Relaxed structures from a DFT study of the ligand transfer O* + PCl3 → O-PCl2* + Cl*, which hands Cl to a top Mo atom (originally bonded to 6 O) on bare α-MoO3(010)

They can include metastable forms and reference structures, such as a clean host or a free molecule. Learned potentials proposed many of the starting structures, and made any amorphous part.

A slab (3 Cl, 18 Mo, 54 O and 1 P atoms), relaxed in r2SCAN+rVV10 with the first 27 atoms held:
76
Lattice="11.0355 0 0 0 11.7096 0 0 0 22.5" pbc="T T F"
O 2.753 3.767 6
O 6.432 3.767 6
O 10.111 3.767 6
O 2.753 7.671 6
O 6.432 7.671 6
O 10.111 7.671 6
O 2.753 11.574 6
O 6.432 11.574 6
O 10.111 11.574 6
Mo 2.754 3.602 7.657
Mo 6.432 3.602 7.657
Mo 10.111 3.602 7.657
Mo 2.754 7.505 7.657
Mo 6.432 7.505 7.657
Mo 10.111 7.505 7.657
Mo 2.754 11.409 7.657
Mo 6.432 11.409 7.657
Mo 10.111 11.409 7.657
O 2.754 1.868 7.876
O 6.432 1.868 7.876
O 10.111 1.868 7.876
O 2.754 5.771 7.876
O 6.432 5.771 7.876
O 10.111 5.771 7.876
O 2.754 9.674 7.876
O 6.432 9.674 7.876
O 10.111 9.674 7.876
O 0.914 3.895 8.197
O 4.587 3.893 8.165
O 8.277 3.892 8.165
O 4.571 7.773 8.152
O 8.294 7.773 8.155
O 0.914 11.66 8.187
O 4.587 11.687 8.162
O 8.278 11.687 8.162
O 0.914 7.77 8.326
O 6.432 0.036 10.013
O 2.74 3.901 10.043
O 6.432 3.941 10.047
O 10.125 3.901 10.043
O 6.432 7.798 10.021
O 2.754 7.801 10.074
O 10.111 7.802 10.075
O 2.752 11.673 10.062
O 10.113 11.673 10.062
O 0.915 1.902 10.33
O 4.581 1.992 10.344
O 8.283 1.992 10.344
O 4.58 5.893 10.347
O 8.284 5.892 10.346
O 4.616 9.771 10.327
O 8.248 9.772 10.326
Mo 0.914 7.754 10.384
O 0.915 9.688 10.445
O 0.915 5.962 10.507
Mo 4.596 0.188 10.579
Mo 8.268 0.188 10.579
Mo 0.914 3.696 10.572
Mo 4.591 4.084 10.589
Mo 8.273 4.084 10.589
Mo 4.618 7.985 10.596
Mo 8.245 7.986 10.594
Mo 0.914 11.602 10.617
O 4.607 0.07 12.242
O 8.257 0.07 12.242
O 0.914 3.829 12.238
O 0.914 0.007 12.276
O 4.569 3.993 12.258
O 8.295 3.992 12.257
O 4.614 7.905 12.266
O 8.251 7.904 12.263
O 0.915 7.928 12.425
P 0.917 7.087 13.668
Cl 2.513 5.964 13.786
Cl 10.356 5.966 13.791
Cl 0.92 8.295 15.221

A slab (3 Cl, 18 Mo, 54 O and 1 P atoms), relaxed in r2SCAN+rVV10 with the first 27 atoms held:
76
Lattice="11.0355 0 0 0 11.7096 0 0 0 22.5" pbc="T T F"
O 2.753 3.767 6
O 6.432 3.767 6
O 10.111 3.767 6
O 2.753 7.671 6
O 6.432 7.671 6
O 10.111 7.671 6
O 2.753 11.574 6
O 6.432 11.574 6
O 10.111 11.574 6
Mo 2.754 3.602 7.657
Mo 6.432 3.602 7.657
Mo 10.111 3.602 7.657
Mo 2.754 7.505 7.657
Mo 6.432 7.505 7.657
Mo 10.111 7.505 7.657
Mo 2.754 11.409 7.657
Mo 6.432 11.409 7.657
Mo 10.111 11.409 7.657
O 2.754 1.868 7.876
O 6.432 1.868 7.876
O 10.111 1.868 7.876
O 2.754 5.771 7.876
O 6.432 5.771 7.876
O 10.111 5.771 7.876
O 2.754 9.674 7.876
O 6.432 9.674 7.876
O 10.111 9.674 7.876
O 0.915 3.891 8.198
O 4.586 3.893 8.165
O 8.276 3.892 8.161
O 4.57 7.773 8.155
O 8.295 7.773 8.152
O 0.914 11.662 8.188
O 4.586 11.689 8.163
O 8.278 11.686 8.163
O 0.916 7.778 8.32
O 6.429 0.032 10.015
O 2.742 3.897 10.046
O 6.427 3.937 10.038
O 10.12 3.897 10.04
O 6.433 7.797 10.016
O 2.761 7.801 10.081
O 10.11 7.797 10.084
O 2.75 11.674 10.061
O 10.115 11.672 10.069
O 8.28 1.985 10.34
O 8.278 5.894 10.345
O 4.618 9.775 10.314
O 8.247 9.769 10.333
O 0.913 1.909 10.376
O 4.582 1.988 10.351
O 4.582 5.895 10.352
O 0.919 5.953 10.434
Mo 0.915 7.742 10.369
O 0.915 9.686 10.44
Mo 4.594 0.189 10.577
Mo 8.267 0.185 10.581
Mo 0.91 3.714 10.577
Mo 4.589 4.089 10.589
Mo 8.269 4.084 10.586
Mo 4.625 7.993 10.587
Mo 8.247 7.98 10.603
Mo 0.914 11.599 10.626
O 4.594 0.053 12.242
O 8.253 0.07 12.244
O 0.898 3.913 12.237
O 8.273 3.983 12.25
O 4.569 3.992 12.258
O 4.625 7.922 12.261
O 8.253 7.897 12.271
O 0.923 11.685 12.288
O 0.933 7.845 12.408
Cl 2.673 6.029 13.811
P 1.49 7.583 13.766
Cl 2.485 9.147 14.406
Cl 0.009 7.259 15.017

A slab (3 Cl, 18 Mo, 54 O and 1 P atoms), relaxed in r2SCAN+rVV10 with the first 27 atoms held:
76
Lattice="11.0355 0 0 0 11.7096 0 0 0 22.5" pbc="T T F"
O 2.753 3.767 6
O 6.432 3.767 6
O 10.111 3.767 6
O 2.753 7.671 6
O 6.432 7.671 6
O 10.111 7.671 6
O 2.753 11.574 6
O 6.432 11.574 6
O 10.111 11.574 6
Mo 2.754 3.602 7.657
Mo 6.432 3.602 7.657
Mo 10.111 3.602 7.657
Mo 2.754 7.505 7.657
Mo 6.432 7.505 7.657
Mo 10.111 7.505 7.657
Mo 2.754 11.409 7.657
Mo 6.432 11.409 7.657
Mo 10.111 11.409 7.657
O 2.754 1.868 7.876
O 6.432 1.868 7.876
O 10.111 1.868 7.876
O 2.754 5.771 7.876
O 6.432 5.771 7.876
O 10.111 5.771 7.876
O 2.754 9.674 7.876
O 6.432 9.674 7.876
O 10.111 9.674 7.876
O 0.914 3.897 8.19
O 4.587 3.89 8.159
O 8.277 3.89 8.159
O 4.569 7.774 8.151
O 8.295 7.774 8.153
O 0.914 11.657 8.196
O 4.587 11.684 8.168
O 8.277 11.684 8.168
O 0.915 7.79 8.328
O 6.432 0.019 10.03
O 2.747 3.9 10.04
O 6.432 3.93 10.027
O 10.118 3.899 10.04
O 6.432 7.801 10.011
O 2.752 7.803 10.082
O 10.113 7.803 10.077
O 2.749 11.668 10.057
O 10.115 11.668 10.056
O 0.915 1.922 10.328
O 4.588 5.893 10.335
O 8.276 5.892 10.333
O 4.612 9.761 10.34
O 8.253 9.761 10.338
O 4.583 1.973 10.35
O 8.281 1.973 10.35
O 0.914 5.952 10.434
Mo 0.914 7.74 10.386
O 0.914 9.69 10.538
Mo 4.594 0.175 10.583
Mo 8.27 0.175 10.582
Mo 0.914 3.726 10.574
Mo 4.594 4.082 10.583
Mo 8.271 4.082 10.582
Mo 4.621 7.967 10.597
Mo 8.244 7.968 10.593
Mo 0.914 11.631 10.613
O 8.286 0.047 12.25
O 0.914 3.897 12.232
O 4.594 3.984 12.246
O 8.271 3.986 12.245
O 4.579 0.047 12.25
O 0.914 0.101 12.27
O 4.63 7.874 12.266
O 8.238 7.874 12.262
O 0.911 7.711 12.434
P 0.913 8.547 13.678
Cl 2.509 9.67 13.807
Cl 10.355 9.672 13.81
Cl 0.914 7.337 15.229

A slab (18 Mo and 54 O atoms), relaxed in r2SCAN+rVV10 with the first 27 atoms held:
72
Lattice="11.0355 0 0 0 11.7096 0 0 0 22.5" pbc="T T F"
O 2.753 3.767 6
O 6.432 3.767 6
O 10.111 3.767 6
O 2.753 7.671 6
O 6.432 7.671 6
O 10.111 7.671 6
O 2.753 11.574 6
O 6.432 11.574 6
O 10.111 11.574 6
Mo 2.754 3.602 7.657
Mo 6.432 3.602 7.657
Mo 10.111 3.602 7.657
Mo 2.754 7.505 7.657
Mo 6.432 7.505 7.657
Mo 10.111 7.505 7.657
Mo 2.754 11.409 7.657
Mo 6.432 11.409 7.657
Mo 10.111 11.409 7.657
O 2.754 1.868 7.876
O 6.432 1.868 7.876
O 10.111 1.868 7.876
O 2.754 5.771 7.876
O 6.432 5.771 7.876
O 10.111 5.771 7.876
O 2.754 9.674 7.876
O 6.432 9.674 7.876
O 10.111 9.674 7.876
O 0.914 3.856 8.191
O 4.592 3.894 8.181
O 8.272 3.894 8.181
O 0.914 7.759 8.191
O 4.592 7.797 8.181
O 8.272 7.797 8.181
O 0.914 11.662 8.192
O 4.592 11.701 8.181
O 8.272 11.701 8.181
O 6.432 3.88 10.04
O 6.432 7.783 10.039
O 6.432 11.686 10.039
O 2.756 3.869 10.059
O 10.108 3.869 10.059
O 2.756 7.772 10.058
O 10.108 7.772 10.058
O 2.756 11.676 10.059
O 10.108 11.676 10.058
O 0.914 1.872 10.334
O 4.594 2.013 10.314
O 8.27 2.013 10.314
O 0.914 5.775 10.334
O 4.594 5.917 10.313
O 8.27 5.916 10.314
O 0.914 9.678 10.334
O 4.594 9.819 10.314
O 8.27 9.82 10.313
Mo 4.595 0.284 10.569
Mo 8.271 0.284 10.569
Mo 0.914 3.609 10.589
Mo 4.594 4.187 10.57
Mo 8.271 4.187 10.57
Mo 0.915 7.512 10.589
Mo 4.594 8.09 10.569
Mo 8.271 8.09 10.569
Mo 0.915 11.415 10.589
O 4.603 0.134 12.228
O 8.263 0.134 12.228
O 0.914 3.761 12.247
O 4.602 4.039 12.229
O 8.262 4.037 12.228
O 0.915 7.665 12.246
O 4.602 7.94 12.228
O 8.263 7.941 12.228
O 0.915 11.568 12.246

A slab (3 Cl, 18 Mo, 54 O and 1 P atoms), relaxed in r2SCAN+rVV10 with the first 27 atoms held:
76
Lattice="11.0355 0 0 0 11.7096 0 0 0 22.5" pbc="T T F"
O 2.753 3.767 6
O 6.432 3.767 6
O 10.111 3.767 6
O 2.753 7.671 6
O 6.432 7.671 6
O 10.111 7.671 6
O 2.753 11.574 6
O 6.432 11.574 6
O 10.111 11.574 6
Mo 2.754 3.602 7.657
Mo 6.432 3.602 7.657
Mo 10.111 3.602 7.657
Mo 2.754 7.505 7.657
Mo 6.432 7.505 7.657
Mo 10.111 7.505 7.657
Mo 2.754 11.409 7.657
Mo 6.432 11.409 7.657
Mo 10.111 11.409 7.657
O 2.754 1.868 7.876
O 6.432 1.868 7.876
O 10.111 1.868 7.876
O 2.754 5.771 7.876
O 6.432 5.771 7.876
O 10.111 5.771 7.876
O 2.754 9.674 7.876
O 6.432 9.674 7.876
O 10.111 9.674 7.876
O 0.908 11.691 8.057
O 4.61 0 8.187
O 8.26 0.013 8.164
O 0.894 3.871 8.178
O 4.608 3.872 8.16
O 8.276 7.744 8.199
O 0.908 7.79 8.18
O 4.603 7.776 8.159
O 8.268 3.884 8.353
O 6.492 0.105 9.989
O 6.449 3.874 10.018
O 10.075 3.861 10.018
O 2.749 7.822 9.998
O 6.46 7.773 10.047
O 10.118 7.853 10.044
O 2.773 11.702 9.983
O 10.01 0.09 10.091
O 2.723 3.86 10.061
O 8.246 9.763 10.171
O 0.878 5.892 10.337
O 4.568 5.879 10.291
O 4.64 9.771 10.291
O 0.759 1.929 10.423
O 4.599 2.002 10.394
Mo 8.263 4.204 10.389
O 0.977 9.894 10.385
Mo 4.644 0.197 10.543
O 8.328 5.913 10.509
Mo 0.946 8.141 10.548
Mo 4.575 4.094 10.592
Mo 0.911 4.151 10.573
Mo 4.604 7.989 10.563
Mo 8.283 7.965 10.59
Mo 8.31 11.541 10.61
Mo 1.201 0.346 11.064
O 8.238 2.06 11.206
O 0.901 4.025 12.24
O 0.968 7.939 12.204
O 4.597 7.894 12.226
O 8.213 8.04 12.249
O 4.732 11.688 12.193
O 2.159 0.884 12.319
O 4.602 4.066 12.256
O 8.18 11.396 12.273
O 8.082 4.11 12.417
P 8.149 2.594 12.648
Cl 11.014 10.966 12.771
Cl 6.572 1.977 13.614
Cl 9.709 2.165 13.739

A slab (3 Cl, 18 Mo, 54 O and 1 P atoms), relaxed in r2SCAN+rVV10 with the first 27 atoms held:
76
Lattice="11.0355 0 0 0 11.7096 0 0 0 22.5" pbc="T T F"
O 2.753 3.767 6
O 6.432 3.767 6
O 10.111 3.767 6
O 2.753 7.671 6
O 6.432 7.671 6
O 10.111 7.671 6
O 2.753 11.574 6
O 6.432 11.574 6
O 10.111 11.574 6
Mo 2.754 3.602 7.657
Mo 6.432 3.602 7.657
Mo 10.111 3.602 7.657
Mo 2.754 7.505 7.657
Mo 6.432 7.505 7.657
Mo 10.111 7.505 7.657
Mo 2.754 11.409 7.657
Mo 6.432 11.409 7.657
Mo 10.111 11.409 7.657
O 2.754 1.868 7.876
O 6.432 1.868 7.876
O 10.111 1.868 7.876
O 2.754 5.771 7.876
O 6.432 5.771 7.876
O 10.111 5.771 7.876
O 2.754 9.674 7.876
O 6.432 9.674 7.876
O 10.111 9.674 7.876
O 4.607 3.879 8.148
O 0.911 11.691 8.056
O 4.609 0.012 8.19
O 8.259 0.011 8.156
O 0.894 3.874 8.171
O 8.276 7.746 8.201
O 0.91 7.795 8.181
O 4.601 7.783 8.157
O 8.267 3.876 8.343
O 6.482 0.117 9.966
O 2.725 3.838 10.035
O 10.123 3.845 10.028
O 6.391 3.883 10.033
O 6.426 7.747 10.038
O 2.757 7.826 9.991
O 10.146 7.871 10.044
O 2.807 11.68 9.997
O 10 0.087 10.081
O 8.224 9.763 10.172
Mo 8.255 4.208 10.341
O 4.545 5.892 10.283
O 4.654 9.807 10.264
O 4.587 2.032 10.405
O 0.903 5.894 10.35
O 8.343 5.91 10.442
O 1 9.929 10.398
Mo 4.658 0.267 10.532
O 0.777 1.899 10.473
Mo 4.603 8.068 10.542
Mo 0.94 8.18 10.543
Mo 0.909 4.167 10.586
Mo 4.551 4.157 10.597
Mo 8.278 7.945 10.602
Mo 8.314 11.523 10.602
Mo 1.255 0.346 11.12
O 8.23 2.074 11.189
O 4.589 7.949 12.206
O 0.957 7.96 12.197
O 4.774 11.698 12.174
O 2.244 0.888 12.35
O 0.918 4.024 12.251
O 4.55 4.102 12.264
O 8.238 8.005 12.258
O 8.21 11.402 12.27
O 8.094 4.129 12.403
P 8.147 2.623 12.627
Cl 0.01 10.993 12.794
Cl 6.567 2 13.597
Cl 9.699 2.168 13.729

A slab (3 Cl, 18 Mo, 54 O and 1 P atoms), relaxed in r2SCAN+rVV10 with the first 27 atoms held:
76
Lattice="11.0355 0 0 0 11.7096 0 0 0 22.5" pbc="T T F"
O 2.753 3.767 6
O 6.432 3.767 6
O 10.111 3.767 6
O 2.753 7.671 6
O 6.432 7.671 6
O 10.111 7.671 6
O 2.753 11.574 6
O 6.432 11.574 6
O 10.111 11.574 6
Mo 2.754 3.602 7.657
Mo 6.432 3.602 7.657
Mo 10.111 3.602 7.657
Mo 2.754 7.505 7.657
Mo 6.432 7.505 7.657
Mo 10.111 7.505 7.657
Mo 2.754 11.409 7.657
Mo 6.432 11.409 7.657
Mo 10.111 11.409 7.657
O 2.754 1.868 7.876
O 6.432 1.868 7.876
O 10.111 1.868 7.876
O 2.754 5.771 7.876
O 6.432 5.771 7.876
O 10.111 5.771 7.876
O 2.754 9.674 7.876
O 6.432 9.674 7.876
O 10.111 9.674 7.876
O 0.901 3.882 8.142
O 4.606 3.882 8.142
O 8.271 0.01 8.171
O 0.911 7.785 8.177
O 4.596 7.785 8.177
O 8.271 7.772 8.183
O 0.911 11.695 8.169
O 4.597 11.695 8.171
O 8.271 3.926 8.317
O 6.452 0.052 10.043
O 10.091 0.052 10.043
O 2.753 3.912 10.039
O 6.421 3.862 9.981
O 10.122 3.862 9.981
O 6.486 7.781 10.031
O 10.057 7.782 10.03
O 2.753 11.703 10.039
O 2.754 7.823 10.074
O 0.917 1.989 10.339
O 4.589 1.989 10.337
O 0.894 5.9 10.32
O 4.613 5.9 10.321
O 0.87 9.766 10.35
O 4.638 9.765 10.348
O 8.271 9.865 10.27
Mo 8.271 4.054 10.373
O 8.272 2.045 10.511
Mo 0.916 0.198 10.585
Mo 4.592 0.198 10.583
Mo 8.272 0.226 10.613
Mo 0.92 4.098 10.569
Mo 4.587 4.098 10.569
Mo 0.908 7.979 10.59
Mo 4.599 7.979 10.59
Mo 8.272 8.135 10.571
O 8.272 5.756 10.687
O 0.919 0.1 12.249
O 4.587 0.099 12.247
O 0.9 4.001 12.236
O 4.607 4 12.236
O 8.272 8.071 12.245
O 8.272 0.028 12.268
O 0.884 7.866 12.257
O 4.623 7.867 12.258
O 8.269 3.791 12.461
P 8.268 4.662 13.674
Cl 6.685 5.816 13.782
Cl 9.853 5.812 13.788
Cl 8.263 3.509 15.272

A slab (3 Cl, 18 Mo, 54 O and 1 P atoms), relaxed in r2SCAN+rVV10 with the first 27 atoms held:
76
Lattice="11.0355 0 0 0 11.7096 0 0 0 22.5" pbc="T T F"
O 2.753 3.767 6
O 6.432 3.767 6
O 10.111 3.767 6
O 2.753 7.671 6
O 6.432 7.671 6
O 10.111 7.671 6
O 2.753 11.574 6
O 6.432 11.574 6
O 10.111 11.574 6
Mo 2.754 3.602 7.657
Mo 6.432 3.602 7.657
Mo 10.111 3.602 7.657
Mo 2.754 7.505 7.657
Mo 6.432 7.505 7.657
Mo 10.111 7.505 7.657
Mo 2.754 11.409 7.657
Mo 6.432 11.409 7.657
Mo 10.111 11.409 7.657
O 2.754 1.868 7.876
O 6.432 1.868 7.876
O 10.111 1.868 7.876
O 2.754 5.771 7.876
O 6.432 5.771 7.876
O 10.111 5.771 7.876
O 2.754 9.674 7.876
O 6.432 9.674 7.876
O 10.111 9.674 7.876
O 0.902 3.884 8.135
O 4.606 3.884 8.135
O 8.271 0.008 8.172
O 0.911 7.785 8.179
O 4.596 7.785 8.179
O 8.272 7.777 8.187
O 0.911 11.696 8.171
O 4.597 11.696 8.172
O 8.271 3.928 8.309
O 6.448 0.046 10.04
O 10.095 0.046 10.04
O 2.754 3.907 10.018
O 6.39 3.867 9.987
O 10.153 3.867 9.986
O 6.476 7.784 10.031
O 10.066 7.785 10.032
O 2.754 11.688 10.037
O 2.754 7.824 10.07
O 0.931 1.987 10.34
O 4.577 1.987 10.341
Mo 8.272 4.076 10.35
O 0.904 5.904 10.33
O 4.603 5.904 10.329
O 0.871 9.775 10.341
O 4.636 9.775 10.342
O 8.272 9.864 10.275
O 8.272 2.047 10.463
Mo 0.918 0.21 10.582
Mo 4.59 0.21 10.582
Mo 8.271 0.238 10.601
Mo 0.925 4.115 10.575
Mo 4.582 4.116 10.575
O 8.271 5.785 10.611
Mo 0.909 8 10.588
Mo 4.598 7.999 10.588
Mo 8.271 8.131 10.561
O 0.918 0.098 12.246
O 4.589 0.098 12.246
O 0.914 4.004 12.242
O 4.593 4.005 12.243
O 8.27 8.053 12.235
O 8.272 0.054 12.258
O 0.885 7.884 12.255
O 4.623 7.883 12.255
O 8.275 3.817 12.444
P 8.277 4.662 13.672
Cl 6.691 5.812 13.807
Cl 9.858 5.819 13.798
Cl 8.284 3.486 15.253

A slab (3 Cl, 18 Mo, 54 O and 1 P atoms), relaxed in r2SCAN+rVV10 with the first 27 atoms held:
76
Lattice="11.0355 0 0 0 11.7096 0 0 0 22.5" pbc="T T F"
O 2.753 3.767 6
O 6.432 3.767 6
O 10.111 3.767 6
O 2.753 7.671 6
O 6.432 7.671 6
O 10.111 7.671 6
O 2.753 11.574 6
O 6.432 11.574 6
O 10.111 11.574 6
Mo 2.754 3.602 7.657
Mo 6.432 3.602 7.657
Mo 10.111 3.602 7.657
Mo 2.754 7.505 7.657
Mo 6.432 7.505 7.657
Mo 10.111 7.505 7.657
Mo 2.754 11.409 7.657
Mo 6.432 11.409 7.657
Mo 10.111 11.409 7.657
O 2.754 1.868 7.876
O 6.432 1.868 7.876
O 10.111 1.868 7.876
O 2.754 5.771 7.876
O 6.432 5.771 7.876
O 10.111 5.771 7.876
O 2.754 9.674 7.876
O 6.432 9.674 7.876
O 10.111 9.674 7.876
O 0.902 3.881 8.145
O 4.605 3.881 8.145
O 8.271 0.013 8.184
O 0.911 7.79 8.168
O 4.596 7.789 8.168
O 8.271 7.769 8.179
O 0.911 11.698 8.173
O 4.596 11.698 8.173
O 8.271 3.907 8.321
O 6.451 0.056 10.034
O 10.091 0.058 10.035
O 6.423 3.852 9.981
O 10.119 3.852 9.981
O 6.473 7.791 10.025
O 10.069 7.791 10.025
O 2.754 0.008 10.052
O 2.753 3.911 10.054
O 2.753 7.831 10.051
O 0.914 1.993 10.349
O 4.59 1.993 10.349
O 0.897 5.906 10.307
O 4.61 5.906 10.307
O 0.873 9.786 10.34
O 4.634 9.785 10.341
O 8.271 9.842 10.256
Mo 8.271 4.07 10.375
Mo 0.914 0.203 10.586
Mo 4.593 0.203 10.586
Mo 8.271 0.205 10.601
O 8.272 2.036 10.608
Mo 0.917 4.115 10.571
Mo 4.59 4.114 10.571
O 8.271 5.782 10.579
Mo 0.91 7.996 10.581
Mo 4.596 7.995 10.582
Mo 8.271 8.11 10.568
O 0.878 4.032 12.239
O 4.628 4.031 12.239
O 0.908 7.886 12.244
O 4.598 7.886 12.245
O 8.271 8.026 12.237
O 8.271 11.627 12.247
O 0.894 0.107 12.255
O 4.613 0.107 12.255
O 8.269 4.015 12.467
P 8.27 3.185 13.701
Cl 6.678 2.048 13.843
Cl 9.863 2.05 13.841
Cl 8.27 4.377 15.271

A slab (3 Cl, 18 Mo, 54 O and 1 P atoms), relaxed in r2SCAN+rVV10 with the first 27 atoms held:
76
Lattice="11.0355 0 0 0 11.7096 0 0 0 22.5" pbc="T T F"
O 2.753 3.767 6
O 6.432 3.767 6
O 10.111 3.767 6
O 2.753 7.671 6
O 6.432 7.671 6
O 10.111 7.671 6
O 2.753 11.574 6
O 6.432 11.574 6
O 10.111 11.574 6
Mo 2.754 3.602 7.657
Mo 6.432 3.602 7.657
Mo 10.111 3.602 7.657
Mo 2.754 7.505 7.657
Mo 6.432 7.505 7.657
Mo 10.111 7.505 7.657
Mo 2.754 11.409 7.657
Mo 6.432 11.409 7.657
Mo 10.111 11.409 7.657
O 2.754 1.868 7.876
O 6.432 1.868 7.876
O 10.111 1.868 7.876
O 2.754 5.771 7.876
O 6.432 5.771 7.876
O 10.111 5.771 7.876
O 2.754 9.674 7.876
O 6.432 9.674 7.876
O 10.111 9.674 7.876
O 0.902 3.884 8.136
O 4.606 3.884 8.136
O 8.271 0.01 8.185
O 0.911 7.79 8.17
O 4.597 7.79 8.17
O 8.271 7.773 8.185
O 0.911 11.699 8.173
O 4.596 11.699 8.173
O 8.271 3.909 8.313
O 6.446 0.052 10.033
O 10.096 0.052 10.033
O 2.754 3.904 10.026
O 6.388 3.863 9.99
O 10.155 3.863 9.99
O 2.754 7.835 10.048
O 6.463 7.794 10.025
O 10.08 7.794 10.025
O 2.754 11.702 10.051
Mo 8.271 4.09 10.35
O 0.91 5.91 10.316
O 4.597 5.91 10.316
O 0.876 9.795 10.334
O 4.632 9.795 10.334
O 8.271 9.842 10.265
O 0.929 1.991 10.353
O 4.578 1.991 10.353
O 8.271 5.807 10.506
Mo 0.916 0.215 10.586
Mo 4.592 0.215 10.586
Mo 8.271 0.216 10.59
O 8.271 2.039 10.555
Mo 0.924 4.133 10.577
Mo 4.583 4.133 10.578
Mo 0.911 8.018 10.579
Mo 4.596 8.018 10.579
Mo 8.271 8.105 10.558
O 0.901 4.037 12.247
O 4.606 4.037 12.247
O 0.905 7.905 12.243
O 4.602 7.905 12.243
O 8.271 7.997 12.226
O 8.271 11.662 12.24
O 0.891 0.106 12.254
O 4.616 0.106 12.255
O 8.271 4.033 12.448
P 8.271 3.226 13.693
Cl 6.681 2.087 13.854
Cl 9.862 2.087 13.853
Cl 8.272 4.438 15.249

A slab (3 Cl, 18 Mo, 54 O and 1 P atoms), relaxed in r2SCAN+rVV10 with the first 27 atoms held:
76
Lattice="11.0355 0 0 0 11.7096 0 0 0 22.5" pbc="T T F"
O 2.753 3.767 6
O 6.432 3.767 6
O 10.111 3.767 6
O 2.753 7.671 6
O 6.432 7.671 6
O 10.111 7.671 6
O 2.753 11.574 6
O 6.432 11.574 6
O 10.111 11.574 6
Mo 2.754 3.602 7.657
Mo 6.432 3.602 7.657
Mo 10.111 3.602 7.657
Mo 2.754 7.505 7.657
Mo 6.432 7.505 7.657
Mo 10.111 7.505 7.657
Mo 2.754 11.409 7.657
Mo 6.432 11.409 7.657
Mo 10.111 11.409 7.657
O 2.754 1.868 7.876
O 6.432 1.868 7.876
O 10.111 1.868 7.876
O 2.754 5.771 7.876
O 6.432 5.771 7.876
O 10.111 5.771 7.876
O 2.754 9.674 7.876
O 6.432 9.674 7.876
O 10.111 9.674 7.876
O 0.914 3.897 8.19
O 4.587 3.891 8.159
O 8.277 3.89 8.159
O 4.569 7.774 8.152
O 8.295 7.774 8.151
O 0.914 11.657 8.196
O 4.587 11.684 8.168
O 8.277 11.684 8.168
O 0.914 7.79 8.33
O 6.432 0.019 10.031
O 2.746 3.9 10.04
O 6.432 3.93 10.027
O 10.118 3.899 10.04
O 6.432 7.8 10.011
O 2.752 7.804 10.085
O 10.112 7.803 10.084
O 2.749 11.668 10.057
O 10.115 11.668 10.057
O 0.914 1.921 10.328
O 4.588 5.893 10.336
O 8.276 5.893 10.335
O 4.612 9.761 10.34
O 8.253 9.761 10.341
O 4.583 1.973 10.35
O 8.281 1.973 10.35
O 0.913 5.952 10.434
Mo 0.914 7.739 10.386
O 0.913 9.69 10.536
Mo 4.594 0.175 10.583
Mo 8.27 0.175 10.583
Mo 0.914 3.724 10.573
Mo 4.594 4.082 10.583
Mo 8.271 4.082 10.583
Mo 4.622 7.968 10.599
Mo 8.243 7.968 10.599
Mo 0.915 11.628 10.613
O 0.914 3.897 12.232
O 4.594 3.984 12.246
O 8.271 3.984 12.246
O 4.579 0.048 12.25
O 8.285 0.048 12.25
O 0.917 0.1 12.27
O 4.632 7.875 12.267
O 8.234 7.875 12.268
O 0.914 7.712 12.434
P 0.913 8.546 13.678
Cl 2.508 9.669 13.812
Cl 10.355 9.672 13.808
Cl 0.909 7.336 15.229
